Relaxed structures from a DFT study of Nb on Al's site in RuAl (Pm-3m)

They can include metastable forms and reference structures, such as a clean host or a free molecule. Learned potentials proposed many of the starting structures, and made any amorphous part.

A periodic cell (Al63NbRu64), relaxed in PBEsol:
128
Lattice="11.9032 0 0 0 11.9032 0 0 0 11.9032" pbc="T T T"
Nb 1.49 1.488 1.486
Al 4.478 1.487 1.487
Al 7.441 1.488 1.487
Al 10.405 1.488 1.487
Al 1.49 4.476 1.486
Al 4.479 4.479 1.486
Al 7.441 4.463 1.487
Al 10.403 4.477 1.487
Al 1.489 7.44 1.487
Al 4.464 7.439 1.487
Al 7.441 7.44 1.487
Al 10.418 7.44 1.487
Al 1.49 10.403 1.486
Al 4.479 10.402 1.487
Al 7.441 10.416 1.487
Al 10.402 10.402 1.487
Ru 8.932 -0.001 2.976
Ru 3 2.998 2.996
Ru 5.949 2.978 2.976
Ru 8.932 2.977 2.976
Ru 11.884 2.998 2.997
Ru 0 5.948 2.976
Ru 2.978 5.948 2.976
Ru 5.957 5.955 2.976
Ru 8.925 5.956 2.976
Ru 0 8.932 2.976
Ru 2.979 8.931 2.976
Ru 5.957 8.924 2.976
Ru 8.925 8.924 2.976
Ru 2.999 11.881 2.997
Ru 5.95 11.902 2.976
Ru 11.883 11.881 2.997
Al 1.49 1.489 4.475
Al 4.48 1.488 4.476
Al 7.441 1.488 4.462
Al 10.403 1.489 4.476
Al 1.49 4.477 4.477
Al 4.484 4.483 4.482
Al 7.441 4.464 4.462
Al 10.397 4.482 4.481
Al 1.489 7.44 4.461
Al 4.465 7.44 4.463
Al 7.441 7.44 4.463
Al 10.417 7.44 4.462
Al 1.49 10.401 4.477
Al 4.484 10.397 4.482
Al 7.441 10.416 4.463
Al 10.397 10.397 4.481
Ru 2.978 -0.001 5.947
Ru 0 2.977 5.947
Ru 2.979 2.977 5.948
Ru 0 11.902 5.947
Ru 5.957 -0.001 5.955
Ru 8.925 -0.001 5.954
Ru 5.957 2.977 5.955
Ru 8.925 2.977 5.955
Ru 0 5.955 5.954
Ru 2.978 5.956 5.955
Ru 5.958 5.956 5.955
Ru 8.924 5.956 5.955
Ru 0 8.924 5.955
Ru 2.978 8.924 5.955
Ru 5.957 8.923 5.955
Ru 8.925 8.923 5.955
Al 1.489 1.488 7.438
Al 4.465 1.488 7.438
Al 7.441 1.488 7.439
Al 10.418 1.488 7.438
Al 1.489 4.463 7.438
Al 4.465 4.464 7.438
Al 7.441 4.465 7.439
Al 10.417 4.464 7.439
Al 1.489 7.44 7.438
Al 4.466 7.44 7.438
Al 7.441 7.44 7.438
Al 10.416 7.439 7.438
Al 1.489 10.416 7.439
Al 4.465 10.416 7.438
Al 7.441 10.415 7.438
Al 10.417 10.416 7.438
Ru 0 -0.001 8.93
Ru 2.979 -0.001 8.929
Ru 8.925 -0.001 8.922
Ru 0 2.977 8.93
Ru 2.978 2.977 8.93
Ru 5.957 2.978 8.922
Ru 8.925 2.977 8.922
Ru 0 5.956 8.922
Ru 2.978 5.956 8.922
Ru 5.957 5.956 8.922
Ru 8.924 5.956 8.922
Ru 0 8.924 8.922
Ru 2.979 8.923 8.922
Ru 5.957 8.923 8.922
Ru 8.925 8.923 8.922
Ru 5.957 11.902 8.922
Al 1.489 1.488 10.402
Al 4.48 1.488 10.4
Al 7.44 1.488 10.415
Al 10.403 1.488 10.4
Al 1.49 4.478 10.4
Al 4.484 4.483 10.395
Al 7.441 4.463 10.414
Al 10.398 4.483 10.395
Al 1.489 7.44 10.415
Al 4.465 7.44 10.414
Al 7.441 7.44 10.414
Al 10.417 7.44 10.415
Al 1.49 10.401 10.4
Al 4.484 10.397 10.395
Al 7.441 10.415 10.414
Al 10.398 10.397 10.395
Ru 8.932 -0.001 11.901
Ru 3.001 2.998 11.879
Ru 5.95 2.978 11.901
Ru 8.932 2.977 11.9
Ru 11.883 2.998 11.88
Ru 0 5.948 11.901
Ru 2.978 5.949 11.9
Ru 5.957 5.956 11.901
Ru 8.925 5.956 11.901
Ru 0 8.932 11.901
Ru 2.979 8.931 11.901
Ru 5.957 8.924 11.901
Ru 8.925 8.924 11.901
Ru 3 11.88 11.879
Ru 5.95 11.902 11.901
Ru 11.883 11.881 11.88
